Relaxed structures: Fm-3m CoSi2(111) on Cmc21 Si2N2O(010)

7 cells of CoSi2(111) on 2 of Si2N2O(010), with [12-3] along [001]; the film is strained by +3.2% and −2.3% in the plane and +0.1% along its normal. The learned potential PET-MAD placed the film on the substrate, for up to three pairs of terminations. DFT then relaxed up to 6 Å on each side of the interface, with the rest of the substrate held and the rest of the film rigid, and the same atoms of each slab alone.

The interface (28 Co, 56 N, 28 O and 112 Si atoms), relaxed in r2SCAN+rVV10:
224
Lattice="-9.6977 0 0 -4.8488 -8.8743 0 0 0 43.2" pbc="T T F"
N -11.4 -6.299 6.574
N -6.551 -6.299 6.574
O -9.278 -4.438 6.559
O -4.429 -4.438 6.559
N -6.549 -2.571 6.57
N -1.7 -2.571 6.57
Si -9.896 -5.891 6.93
Si -5.048 -5.891 6.93
Si -9.896 -2.983 6.93
Si -5.047 -2.983 6.93
O -7.172 0.001 7.467
O -2.323 0.001 7.467
Si -12.106 -7.269 7.738
Si -7.257 -7.269 7.738
Si -7.256 -1.605 7.736
Si -2.407 -1.605 7.736
N -8.926 -6.816 7.954
N -4.077 -6.816 7.954
N -8.926 -2.057 7.952
N -4.077 -2.057 7.952
N -11.377 -6.979 9.322
N -6.528 -6.979 9.322
N -6.528 -1.897 9.322
N -1.679 -1.897 9.322
Si -9.7 -7.303 9.45
Si -4.851 -7.303 9.45
Si -9.699 -1.571 9.447
Si -4.85 -1.571 9.447
O -9.392 0 9.691
O -4.543 0 9.691
O -11.881 -4.438 10.192
O -7.032 -4.438 10.192
Si -12.12 -6.017 10.535
Si -7.271 -6.017 10.535
Si -7.271 -2.859 10.536
Si -2.422 -2.859 10.536
N -8.947 -6.378 10.692
N -4.098 -6.378 10.692
N -8.947 -2.494 10.692
N -4.098 -2.494 10.692
N -11.373 -6.367 12.053
N -6.524 -6.367 12.053
N -6.524 -2.507 12.053
N -1.675 -2.507 12.053
Si -9.699 -6.005 12.2
Si -4.85 -6.005 12.2
Si -9.699 -2.869 12.2
Si -4.85 -2.869 12.2
O -9.443 -4.437 12.541
O -4.594 -4.437 12.541
O -7.019 0 12.944
O -2.17 0 12.944
Si -12.123 -7.306 13.285
Si -7.274 -7.306 13.285
Si -7.274 -1.568 13.285
Si -2.425 -1.568 13.285
N -8.948 -6.944 13.432
N -4.1 -6.944 13.432
N -8.948 -1.93 13.432
N -4.1 -1.93 13.432
N -11.373 -6.944 14.797
N -6.524 -6.944 14.797
N -6.524 -1.93 14.797
N -1.675 -1.93 14.797
Si -9.699 -7.306 14.945
Si -4.85 -7.306 14.945
Si -9.699 -1.568 14.945
Si -4.85 -1.568 14.945
O -9.443 0 15.285
O -4.594 0 15.285
O -11.867 -4.437 15.689
O -7.019 -4.437 15.689
Si -12.123 -6.005 16.029
Si -7.274 -6.005 16.029
Si -7.274 -2.869 16.029
Si -2.425 -2.869 16.029
N -8.948 -6.367 16.177
N -4.1 -6.367 16.177
N -8.949 -2.507 16.177
N -4.1 -2.507 16.177
N -11.373 -6.367 17.542
N -6.524 -6.367 17.542
N -6.524 -2.507 17.542
N -1.675 -2.507 17.542
Si -9.699 -6.005 17.689
Si -4.85 -6.005 17.689
Si -9.699 -2.869 17.689
Si -4.85 -2.869 17.689
O -9.443 -4.437 18.03
O -4.594 -4.437 18.03
O -7.019 0 18.434
O -2.17 0 18.434
Si -12.123 -7.306 18.774
Si -7.274 -7.306 18.774
Si -7.274 -1.568 18.774
Si -2.425 -1.568 18.774
N -8.948 -6.944 18.922
N -4.1 -6.944 18.922
N -8.948 -1.93 18.922
N -4.1 -1.93 18.922
N -11.377 -6.946 20.293
N -6.533 -6.895 20.277
N -1.666 -1.97 20.283
N -6.523 -1.899 20.296
Si -9.703 -7.316 20.419
Si -4.864 -7.292 20.433
Si -9.701 -1.569 20.447
Si -4.844 -1.552 20.419
O -14.322 -8.865 20.767
O -9.436 -8.87 20.76
O -7.077 -4.356 21.195
O -11.844 -4.475 21.331
Si -7.316 -5.939 21.486
Si -12.12 -6.066 21.574
Si -2.404 -2.877 21.554
Si -7.272 -2.781 21.57
N -4.062 -2.453 21.645
N -8.96 -6.418 21.669
N -4.108 -6.347 21.654
N -8.955 -2.474 21.719
N -6.535 -6.211 22.978
N -6.465 -2.294 23.049
N -11.411 -6.619 23.084
Si -4.871 -5.867 23.116
N -1.651 -2.475 23.067
Si -9.736 -6.199 23.196
Si -9.724 -3.018 23.179
Si -4.81 -2.732 23.155
O -9.677 -4.613 23.424
O -4.614 -4.308 23.435
O -6.961 -8.761 23.696
Si -7.15 -7.219 24.207
Si -2.351 -1.415 24.252
N -8.857 -7.029 24.417
N -4.031 -1.892 24.43
O -7.626 -0.033 24.444
Si -12.244 -7.14 24.524
N -4.234 -6.693 24.462
N -8.79 -2.548 24.514
Si -7.284 -1.733 24.488
Si -5.35 -6.685 25.888
Si -8.522 -3.502 26.016
Si -4.712 -2.098 26.049
Si -9.191 -7.414 26.096
Si -12.605 -8.806 26.343
Si -11.989 -4.835 26.372
Si -1.429 -1.253 26.37
Co -11.322 -6.995 26.678
Co -7.425 -5.621 26.656
Co -6.838 -1.959 26.696
Co -4.46 -4.466 26.862
Co -3.483 -0.476 27.07
Co -4.911 -8.48 27.235
Co -10.531 -3.351 27.163
Si -9.69 -5.394 27.374
Si -9.024 -1.695 27.579
Si -5.645 -0.149 27.604
Si -7.017 -7.645 27.66
Si -3.677 -6.509 27.694
Si -6.423 -3.912 27.717
Si -2.983 -2.727 27.652
Si -11.275 -6.798 29.073
Si -7.765 -5.531 29.066
Si -7.05 -1.733 29.119
Si -4.361 -4.243 29.171
Si -10.629 -2.888 29.316
Si -3.662 -0.397 29.28
Si -5.059 -7.935 29.369
Co -9.903 -5.027 29.688
Co -9.197 -1.186 29.793
Co -10.634 -8.85 29.902
Co -7.172 -7.551 29.946
Co -3.654 -6.274 29.939
Co -6.481 -3.806 29.931
Co -3.029 -2.501 29.933
Si -12.695 -8.384 30.705
Si -9.288 -7.107 30.666
Si -5.794 -5.855 30.71
Si -11.988 -4.601 30.674
Si -8.57 -3.321 30.683
Si -5.133 -2.079 30.701
Si -1.628 -0.798 30.706
Si -10.637 -8.84 32.209
Si -7.173 -7.572 32.209
Si -3.71 -6.304 32.209
Si -9.944 -5.037 32.209
Si -6.481 -3.769 32.209
Si -3.017 -2.501 32.209
Si -9.252 -1.233 32.209
Co -12.749 -8.392 32.975
Co -9.286 -7.124 32.975
Co -5.822 -5.856 32.975
Co -12.056 -4.589 32.975
Co -8.593 -3.321 32.975
Co -5.129 -2.053 32.975
Co -1.666 -0.786 32.975
Si -5.154 -7.946 33.749
Si -11.388 -6.678 33.749
Si -7.925 -5.411 33.749
Si -4.462 -4.143 33.749
Si -10.696 -2.875 33.749
Si -7.232 -1.607 33.749
Si -3.769 -0.34 33.749
Si -12.746 -8.405 35.271
Si -9.282 -7.137 35.271
Si -5.819 -5.869 35.271
Si -12.053 -4.601 35.271
Si -8.59 -3.333 35.271
Si -5.126 -2.066 35.271
Si -1.663 -0.798 35.271
Co -5.15 -7.967 36.044
Co -11.384 -6.699 36.044
Co -7.92 -5.432 36.044
Co -4.457 -4.164 36.044
Co -10.691 -2.896 36.044
Co -7.228 -1.628 36.044
Co -3.764 -0.361 36.044
Si -10.711 -8.789 36.662
Si -7.247 -7.521 36.662
Si -3.784 -6.253 36.662
Si -10.018 -4.985 36.662
Si -6.555 -3.718 36.662
Si -3.091 -2.45 36.662
Si -9.326 -1.182 36.662

The strained slab of Fm-3m CoSi2(111) alone (28 Co and 56 Si atoms), relaxed in r2SCAN+rVV10:
84
Lattice="-9.6977 0 0 -4.8488 -8.8743 0 0 0 24" pbc="T T F"
Si -12.623 -8.405 6.769
Si -9.159 -7.137 6.769
Si -5.696 -5.869 6.769
Si -11.93 -4.601 6.769
Si -8.466 -3.334 6.769
Si -5.003 -2.066 6.769
Si -1.54 -0.798 6.769
Co -5.02 -7.962 7.424
Co -11.255 -6.695 7.424
Co -7.791 -5.427 7.424
Co -4.327 -4.159 7.424
Co -10.562 -2.891 7.424
Co -7.098 -1.623 7.424
Co -3.635 -0.356 7.424
Si -10.586 -8.79 8.181
Si -7.123 -7.522 8.181
Si -3.659 -6.254 8.181
Si -9.894 -4.987 8.181
Si -6.43 -3.719 8.181
Si -2.967 -2.451 8.181
Si -9.201 -1.183 8.181
Si -5.039 -7.956 9.702
Si -11.274 -6.688 9.702
Si -7.81 -5.421 9.702
Si -4.347 -4.153 9.702
Si -10.581 -2.885 9.702
Si -7.117 -1.617 9.702
Si -3.654 -0.35 9.702
Co -10.607 -8.787 10.477
Co -7.144 -7.52 10.477
Co -3.68 -6.252 10.477
Co -9.915 -4.984 10.477
Co -6.451 -3.716 10.477
Co -2.988 -2.449 10.477
Co -9.222 -1.181 10.477
Si -12.717 -8.345 11.225
Si -9.254 -7.077 11.225
Si -5.79 -5.809 11.225
Si -12.024 -4.541 11.225
Si -8.561 -3.273 11.225
Si -5.097 -2.006 11.225
Si -1.634 -0.738 11.225
Si -10.64 -8.77 12.764
Si -7.177 -7.502 12.764
Si -3.714 -6.234 12.764
Si -9.948 -4.966 12.764
Si -6.484 -3.699 12.764
Si -3.021 -2.431 12.764
Si -9.255 -1.163 12.764
Co -12.753 -8.322 13.53
Co -9.289 -7.054 13.53
Co -5.826 -5.786 13.53
Co -12.06 -4.519 13.53
Co -8.596 -3.251 13.53
Co -5.133 -1.983 13.53
Co -1.669 -0.715 13.53
Si -5.158 -7.876 14.304
Si -11.392 -6.608 14.304
Si -7.928 -5.34 14.304
Si -4.465 -4.073 14.304
Si -10.699 -2.805 14.304
Si -7.236 -1.537 14.304
Si -3.772 -0.269 14.304
Si -12.749 -8.334 15.826
Si -9.286 -7.067 15.826
Si -5.822 -5.799 15.826
Si -12.056 -4.531 15.826
Si -8.593 -3.263 15.826
Si -5.13 -1.996 15.826
Si -1.666 -0.728 15.826
Co -5.153 -7.897 16.599
Co -11.387 -6.629 16.599
Co -7.924 -5.362 16.599
Co -4.46 -4.094 16.599
Co -10.695 -2.826 16.599
Co -7.231 -1.558 16.599
Co -3.768 -0.29 16.599
Si -10.714 -8.719 17.217
Si -7.251 -7.451 17.217
Si -3.788 -6.183 17.217
Si -10.022 -4.915 17.217
Si -6.558 -3.648 17.217
Si -3.095 -2.38 17.217
Si -9.329 -1.112 17.217

The interface (28 Co, 56 N, 28 O and 112 Si atoms), relaxed in r2SCAN+rVV10:
224
Lattice="-9.6977 0 0 -4.8488 -8.8743 0 0 0 44.8" pbc="T T F"
O -11.606 -8.872 7.068
O -6.757 -8.872 7.068
N -8.96 -7.148 7.611
N -4.111 -7.148 7.611
N -8.959 -1.725 7.611
N -4.11 -1.725 7.611
Si -12.264 -7.533 7.741
Si -7.415 -7.533 7.741
Si -7.413 -1.339 7.738
Si -2.564 -1.339 7.738
N -11.347 -6.918 8.985
N -6.498 -6.918 8.985
N -6.497 -1.954 8.983
N -1.649 -1.954 8.983
Si -9.667 -7.328 9.119
Si -4.818 -7.328 9.119
Si -9.666 -1.543 9.119
Si -4.817 -1.543 9.119
O -14.429 -8.873 9.679
O -9.58 -8.873 9.679
O -11.83 -4.436 9.872
O -6.981 -4.436 9.872
Si -12.13 -5.982 10.225
Si -7.281 -5.982 10.225
Si -7.281 -2.89 10.225
Si -2.433 -2.89 10.225
N -8.947 -6.341 10.352
N -4.098 -6.341 10.352
N -8.948 -2.53 10.353
N -4.099 -2.53 10.353
N -11.372 -6.362 11.723
N -6.524 -6.362 11.723
N -6.523 -2.512 11.722
N -1.674 -2.512 11.722
Si -9.698 -6.002 11.866
Si -4.849 -6.002 11.866
Si -9.698 -2.872 11.867
Si -4.849 -2.872 11.867
O -9.451 -4.437 12.224
O -4.603 -4.437 12.224
O -7.019 0 12.608
O -2.17 0 12.608
Si -12.123 -7.306 12.948
Si -7.274 -7.306 12.948
Si -7.274 -1.568 12.948
Si -2.425 -1.568 12.948
N -8.948 -6.944 13.096
N -4.1 -6.944 13.096
N -8.948 -1.93 13.096
N -4.1 -1.93 13.096
N -11.373 -6.944 14.461
N -6.524 -6.944 14.461
N -6.524 -1.93 14.461
N -1.675 -1.93 14.461
Si -9.699 -7.306 14.608
Si -4.85 -7.306 14.608
Si -9.699 -1.568 14.608
Si -4.85 -1.568 14.608
O -9.443 0 14.949
O -4.594 0 14.949
O -11.867 -4.437 15.352
O -7.019 -4.437 15.352
Si -12.123 -6.005 15.693
Si -7.274 -6.005 15.693
Si -7.274 -2.869 15.693
Si -2.425 -2.869 15.693
N -8.948 -6.367 15.84
N -4.1 -6.367 15.84
N -8.949 -2.507 15.84
N -4.1 -2.507 15.84
N -11.373 -6.367 17.205
N -6.524 -6.367 17.205
N -6.524 -2.507 17.205
N -1.675 -2.507 17.205
Si -9.699 -6.005 17.353
Si -4.85 -6.005 17.353
Si -9.699 -2.869 17.353
Si -4.85 -2.869 17.353
O -9.443 -4.437 17.693
O -4.594 -4.437 17.693
O -7.019 0 18.097
O -2.17 0 18.097
Si -12.123 -7.306 18.438
Si -7.274 -7.306 18.438
Si -7.274 -1.568 18.438
Si -2.425 -1.568 18.438
N -8.948 -6.944 18.585
N -4.1 -6.944 18.585
N -8.948 -1.93 18.585
N -4.1 -1.93 18.585
N -11.373 -6.944 19.95
N -6.524 -6.944 19.95
N -6.524 -1.93 19.95
N -1.675 -1.93 19.95
Si -9.699 -7.306 20.098
Si -4.85 -7.306 20.098
Si -9.699 -1.568 20.098
Si -4.85 -1.568 20.098
O -14.286 -8.872 20.446
O -4.598 -0.001 20.432
O -7.038 -4.442 20.827
O -11.837 -4.423 20.915
Si -12.123 -6.004 21.178
Si -7.273 -6.008 21.197
Si -7.272 -2.873 21.177
Si -2.425 -2.846 21.21
N -8.937 -6.397 21.343
N -4.114 -6.316 21.295
N -8.946 -2.494 21.336
N -4.099 -2.497 21.347
N -11.357 -6.474 22.649
N -6.536 -6.318 22.736
N -6.512 -2.504 22.672
N -1.679 -2.436 22.721
Si -9.712 -6.019 22.831
Si -4.854 -5.978 22.816
Si -9.723 -2.87 22.827
Si -4.837 -2.849 22.877
O -9.547 -4.443 23.12
O -4.56 -4.424 23.217
O -7.111 -8.804 23.614
O -7.058 -0.068 23.777
Si -12.131 -7.327 23.92
N -4.133 -7.039 23.946
Si -7.271 -7.236 24.016
Si -7.282 -1.678 23.97
Si -2.407 -1.507 23.982
N -8.952 -2.056 24.117
N -4.08 -1.886 24.117
N -8.929 -6.778 24.17
N -6.443 -2.237 25.345
N -11.501 -6.624 25.369
Si -4.723 -7.281 25.535
N -6.43 -7.022 25.532
N -1.678 -1.841 25.526
Si -4.908 -1.516 25.595
O -9.982 -8.684 25.743
Si -9.806 -6.899 25.658
Si -9.636 -1.893 25.691
O -9.263 -0.093 25.897
Si -12.632 -6.255 26.769
Si -6.519 -3.09 26.908
Si -2.591 -1.971 27.077
Si -6.989 -6.931 27.231
Si -9.922 -4.486 27.295
Si -10.38 -8.484 27.497
Si -9 -0.485 27.624
Co -8.623 -2.724 27.683
Co -9.124 -6.564 27.782
Co -4.717 -1.758 27.802
Co -5.562 -5.129 27.861
Co -2.34 -4.198 27.91
Co -1.443 -0.159 28.138
Co -12.343 -8.008 28.366
Si -7.718 -4.795 28.553
Si -6.922 -1.33 28.569
Si -8.378 -8.679 28.714
Si -10.621 -2.375 28.737
Si -4.894 -7.253 28.755
Si -11.186 -6.108 28.816
Si -4.258 -3.649 28.891
Si -8.469 -2.702 30.126
Si -9.091 -6.49 30.184
Si -5.676 -5.215 30.22
Si -4.913 -1.473 30.205
Si -2.207 -3.99 30.257
Si -1.484 -0.127 30.34
Si -12.64 -7.656 30.492
Co -7.073 -0.943 30.813
Co -7.77 -4.744 30.915
Co -8.47 -8.588 30.977
Co -5.043 -7.28 31.046
Co -10.545 -2.258 30.988
Co -11.183 -6.031 31.056
Co -4.309 -3.518 31.076
Si -10.548 -8.153 31.791
Si -7.151 -6.839 31.78
Si -3.646 -5.585 31.808
Si -9.845 -4.317 31.776
Si -6.44 -3.035 31.751
Si -2.956 -1.797 31.792
Si -9.172 -0.557 31.78
Si -8.493 -8.566 33.305
Si -5.03 -7.298 33.305
Si -11.264 -6.03 33.305
Si -7.8 -4.763 33.305
Si -4.337 -3.495 33.305
Si -10.571 -2.227 33.305
Si -7.108 -0.96 33.305
Co -10.605 -8.118 34.071
Co -7.142 -6.85 34.071
Co -3.678 -5.583 34.071
Co -9.912 -4.315 34.071
Co -6.449 -3.047 34.071
Co -2.986 -1.779 34.071
Co -9.22 -0.512 34.071
Si -12.708 -7.672 34.845
Si -9.245 -6.405 34.845
Si -5.781 -5.137 34.845
Si -2.318 -3.869 34.845
Si -8.552 -2.601 34.845
Si -5.088 -1.333 34.845
Si -1.625 -0.066 34.845
Si -10.602 -8.131 36.367
Si -7.138 -6.863 36.367
Si -3.675 -5.595 36.367
Si -9.909 -4.327 36.367
Si -6.446 -3.06 36.367
Si -2.982 -1.792 36.367
Si -9.216 -0.524 36.367
Co -12.704 -7.693 37.14
Co -9.24 -6.426 37.14
Co -5.777 -5.158 37.14
Co -2.313 -3.89 37.14
Co -8.547 -2.622 37.14
Co -5.084 -1.355 37.14
Co -1.621 -0.087 37.14
Si -8.567 -8.515 37.758
Si -5.104 -7.247 37.758
Si -11.338 -5.979 37.758
Si -7.874 -4.712 37.758
Si -4.411 -3.444 37.758
Si -10.645 -2.176 37.758
Si -7.182 -0.908 37.758
